Relaxed surfaces of GaAl4N5 (R3m)

Miller indices refer to the conventional cell with roughly a = 3.1 Å, c = 38.0 Å. A slab's termination, or an adsorbate's site, needn't be the most stable one. Unless it was free, the lattice is the bulk crystal's, which may come from another functional.

A (11-20) slab (28 Al, 7 Ga and 35 N atoms), relaxed in r2SCAN:
70
Lattice="5.3836 0 0 1.7945 12.6917 0 0 0 23.2647" pbc="T T F"
N 3.564 11.974 6.857
N 5.339 1.923 6.991
N 3.534 4.419 7.025
N 1.738 6.935 7.027
N 5.322 9.445 7.017
Ga 0.152 0.102 7.094
Al 3.723 2.657 7.177
Al 1.93 5.175 7.199
Al 5.517 7.688 7.196
Al 3.725 10.216 7.162
Ga 4.469 12.671 8.429
N 2.659 1.92 8.513
Al 0.881 2.547 8.486
N 0.866 4.431 8.534
Al 4.471 5.069 8.499
N 4.457 6.951 8.539
Al 2.681 7.597 8.492
N 2.669 9.486 8.518
Al 6.27 10.108 8.473
N 6.258 11.983 8.468
N 5.364 1.94 10.075
Al 3.567 2.543 10.091
N 3.569 4.439 10.085
Al 1.779 5.071 10.1
N 1.784 6.968 10.084
Al 5.375 7.594 10.098
N 5.379 9.49 10.078
Al 3.583 10.107 10.089
N 3.579 11.99 10.05
Ga 7.158 12.678 10.068
N 2.663 1.933 11.632
Al 0.87 2.544 11.632
N 0.872 4.439 11.632
Al 4.464 5.065 11.632
N 4.47 6.961 11.632
Al 2.679 7.59 11.632
N 2.683 9.486 11.632
Al 6.27 10.105 11.632
N 6.265 11.988 11.632
Ga 4.459 12.67 11.632
N 5.364 1.94 13.189
Al 3.567 2.543 13.174
N 3.569 4.439 13.18
Al 1.779 5.071 13.165
N 1.784 6.968 13.18
Al 5.375 7.594 13.166
N 5.379 9.49 13.186
Al 3.583 10.107 13.176
N 3.579 11.99 13.215
Ga 7.158 12.678 13.196
N 0.866 4.431 14.73
N 4.457 6.951 14.726
N 2.669 9.486 14.747
N 2.659 1.92 14.751
Al 0.881 2.547 14.778
Al 4.471 5.069 14.765
Al 2.681 7.597 14.773
Al 6.27 10.108 14.791
N 6.258 11.983 14.797
Ga 4.469 12.671 14.836
Al 3.723 2.657 16.088
Al 1.93 5.175 16.066
Al 5.517 7.688 16.069
Al 3.725 10.216 16.102
Ga 0.152 0.102 16.171
N 3.534 4.419 16.24
N 1.738 6.935 16.238
N 5.322 9.445 16.248
N 5.339 1.923 16.274
N 3.564 11.974 16.408

A (0 1 -1 20) slab (28 Al, 7 Ga and 35 N atoms), relaxed in r2SCAN with the first 30 atoms held:
70
Lattice="3.1082 0 0 0 21.9799 0 0 0 23.3566" pbc="T T F"
N 0 1.099 10.124
Al 1.554 2.193 10.116
N 0 5.484 10.108
Al 1.554 6.575 10.096
N 0 9.859 10.079
Ga 1.554 10.993 10.127
Al 1.554 15.404 10.148
N 0 18.695 10.14
Al 1.554 19.788 10.132
N 0 14.32 10.169
N 1.554 7.662 11.633
N 1.554 3.286 11.662
Al 0 4.377 11.651
Ga 0 8.795 11.682
N 1.554 12.122 11.724
Al 0 13.206 11.703
N 1.554 16.497 11.694
Al 0 17.591 11.687
N 1.554 20.882 11.678
Al 0 21.975 11.67
N 0 1.089 13.216
Al 1.554 2.18 13.205
N 0 5.464 13.187
Ga 1.554 6.597 13.236
N 0 14.299 13.249
Al 1.554 15.393 13.241
N 0 18.684 13.232
Al 1.554 19.777 13.225
N 0 9.924 13.278
Al 1.554 11.008 13.257
N 0 14.334 6.898
N 0 5.528 7.045
N 0 9.921 7.04
N 0 1.144 7.062
N 0 18.747 7.078
Al 1.554 2.001 7.226
Al 1.554 6.386 7.209
Al 1.554 10.779 7.193
Ga 1.554 15.265 7.163
Al 1.554 19.602 7.239
Al 0 -0.001 8.536
Al 0 4.383 8.519
N 1.554 7.692 8.54
Al 0 8.766 8.499
N 1.554 12.103 8.492
Ga 0 13.227 8.5
N 1.554 3.308 8.556
N 1.554 16.54 8.611
Al 0 17.607 8.553
N 1.554 20.905 8.573
N 1.554 3.252 14.79
N 1.554 7.76 14.843
N 1.554 12.135 14.81
Al 0 13.21 14.842
N 1.554 16.518 14.797
Al 0 17.596 14.827
N 1.554 20.888 14.766
Al 0 21.945 14.788
Ga 0 4.388 14.854
Al 0 8.826 14.862
Al 1.554 15.222 16.136
Al 1.554 19.611 16.128
Ga 1.554 1.928 16.175
Al 1.554 6.438 16.153
Al 1.554 10.841 16.152
N 0 9.986 16.323
N 0 14.365 16.307
N 0 18.754 16.292
N 0 0.984 16.364
N 0 5.594 16.356

A (11-23) slab (28 Al, 7 Ga and 35 N atoms), relaxed in r2SCAN with the first 26 atoms held:
70
Lattice="5.3836 0 0 -0.8973 12.7865 0 0 0 24.5005" pbc="T T F"
N 3.589 4.045 10.359
Al 1.795 4.665 10.435
N 1.795 6.545 10.665
Al 0 7.165 10.741
N 0 9.044 10.972
Al 3.589 9.661 11.047
N 3.589 11.529 11.276
Ga 1.795 12.218 11.36
N 2.692 1.372 11.598
Al 0.897 1.976 11.672
N 0.897 3.856 11.902
Al 4.486 4.477 11.978
N 4.486 6.356 12.208
Al 2.692 6.976 12.284
N 2.692 8.856 12.514
Al 0.897 9.472 12.59
N 0.897 11.34 12.818
Ga 4.486 12.029 12.903
N 0 1.183 13.14
Al 3.589 1.787 13.214
N 3.589 3.667 13.445
Al 1.795 4.288 13.521
N 1.795 6.167 13.751
Al 0 6.787 13.827
N 0 8.667 14.057
Al 3.589 9.283 14.132
N 0.031 1.992 6.958
Al 3.782 2.613 7.222
N 3.536 4.384 7.316
Al 1.932 5.103 7.568
N 1.747 6.879 7.623
Al 0.144 7.605 7.879
N -0.049 9.374 7.93
N 3.55 11.88 8.118
Al 3.732 10.102 8.166
Ga 1.931 12.647 8.417
N 2.696 1.729 8.494
Al 0.891 2.329 8.509
N 0.891 4.217 8.83
Al 4.491 4.841 8.843
N 4.467 6.714 9.124
Al 2.689 7.35 9.157
N 2.672 9.228 9.424
Al 0.891 9.854 9.457
N 0.869 11.728 9.693
Ga 4.463 12.436 9.74
N 0.007 1.559 10.056
Al 3.608 2.183 10.142
N 3.594 11.137 14.403
Ga 1.805 11.829 14.454
N 2.682 0.967 14.698
Al 0.892 1.566 14.801
N 0.88 3.457 14.988
Al 4.488 4.095 15.092
N 4.467 5.972 15.295
Al 2.687 6.594 15.406
N 2.672 8.479 15.617
Al 0.882 9.079 15.706
N 0.845 10.962 15.954
Al 3.751 1.557 16.121
Ga 4.44 11.715 16.11
N -0.026 0.787 16.204
Al 1.939 4.037 16.402
N 3.549 3.285 16.481
Al 0.145 6.531 16.715
N 1.749 5.767 16.789
Al 3.739 9.028 17.038
N -0.041 8.264 17.099
Ga 1.841 11.318 17.517
N 3.563 10.739 17.582

A (0 1 -1 11) slab (20 Al, 5 Ga and 25 N atoms), relaxed in r2SCAN with the first 20 atoms held:
50
Lattice="3.1082 0 0 1.5541 16.0778 0 0 0 24.4398" pbc="T T F"
N 1.554 11.884 10.257
Ga 1.554 6.161 10.354
N 3.108 5.063 10.636
Al 1.554 15.467 10.771
N 3.108 14.422 11.095
Al 3.108 8.736 11.22
Al 1.554 1.924 11.606
N 1.554 7.705 11.554
N 3.108 0.884 11.933
Al 1.554 11.275 12.058
N 3.108 10.231 12.382
Ga 3.108 4.509 12.479
N 1.554 3.41 12.761
Al 3.108 13.814 12.896
N 1.554 12.77 13.22
Al 1.554 7.084 13.345
Al 3.108 0.272 13.731
N 3.108 6.052 13.679
N 3.108 15.309 14.058
Al 3.108 9.623 14.183
Al 3.108 11.921 7.218
N 1.554 11.048 7.304
Al 1.554 5.081 7.554
N 3.108 4.247 7.697
Al 1.554 14.601 7.734
N 3.108 13.566 8.094
N 1.554 6.809 8.261
Ga 3.108 7.863 8.288
Al 1.554 0.973 8.759
N 1.554 16.075 8.934
Al 1.554 10.418 9.065
Al 3.108 3.571 9.446
N 3.108 9.373 9.387
N 1.554 2.524 9.728
Al 3.108 12.931 9.981
N 1.554 8.61 14.429
Ga 1.554 2.887 14.71
N 3.108 1.767 14.886
Al 1.554 12.192 15.062
N 3.108 11.15 15.296
Al 3.108 5.43 15.568
N 1.554 4.46 15.679
Al 3.108 14.643 15.989
N 1.554 13.696 16.069
N 3.108 7.052 16.435
Al 1.554 8.005 16.398
Ga 3.108 0.911 16.621
Al 3.108 10.342 16.98
N 1.554 0.111 17.067
N 1.554 9.599 17.37
